Relaxed point defects in Pr2NiIr (P21/m)

Each is one defect in a periodic cell, named by the atoms that it adds and removes. Nearby atoms may have rearranged, and its site needn't be the most stable one. Unless it was free, the lattice is the bulk crystal's, which may come from another functional.

One Ni vacancy (Ir12Ni11Pr24), relaxed in r2SCAN:
47
Lattice="5.8902 -8.3085 0.0141 -8.6607 0 7.5356 -3.1198 -8.3085 -7.5639" pbc="T T T"
Ni -1.583 -9.342 -5.94
Ir -0.086 -15.577 -5.401
Ir -0.106 -11.411 -5.408
Pr -3.04 -11.451 -4.313
Pr 2.854 -11.401 -4.303
Pr -3.029 -7.272 -4.21
Pr -0.092 -13.488 -3.268
Pr -5.988 -9.363 -3.273
Pr -0.105 -9.388 -3.269
Ir -2.999 -13.515 -2.154
Ir -3.083 -9.426 -2.181
Ir -3.075 -5.111 -2.184
Ir 2.895 -9.351 -2.127
Ni -7.437 -11.428 -1.626
Ni -1.525 -11.43 -1.605
Ni -7.425 -7.272 -1.642
Ni -1.519 -3.106 -1.61
Pr -4.402 -15.587 -0.555
Pr -4.336 -7.264 -0.627
Pr -4.408 -11.447 -0.547
Pr 1.478 -11.401 -0.531
Pr 1.601 -7.268 -0.492
Pr 1.491 -3.121 -0.54
Pr -7.354 -13.5 0.545
Pr -1.53 -9.384 0.531
Pr -7.375 -9.331 0.517
Pr -7.378 -5.218 0.53
Pr -1.524 -5.154 0.526
Pr -1.462 -1.035 0.569
Ni -4.352 -13.525 1.614
Ni -4.357 -9.326 1.581
Ni 1.53 -9.347 1.608
Ni -4.363 -5.207 1.592
Ni 1.531 -5.188 1.595
Ir -2.868 -11.427 2.141
Ir -2.88 -7.264 2.08
Ir -2.877 -3.128 2.131
Ir -8.8 -7.277 2.183
Pr 0.081 -7.27 3.225
Pr -5.811 -3.114 3.235
Pr -5.828 -7.274 3.267
Pr -2.852 -9.342 4.271
Pr -2.863 -5.194 4.282
Pr -8.759 -5.15 4.263
Ir -5.784 -5.185 5.4
Ir -5.78 -1.036 5.387
Ni -4.288 -7.268 5.947
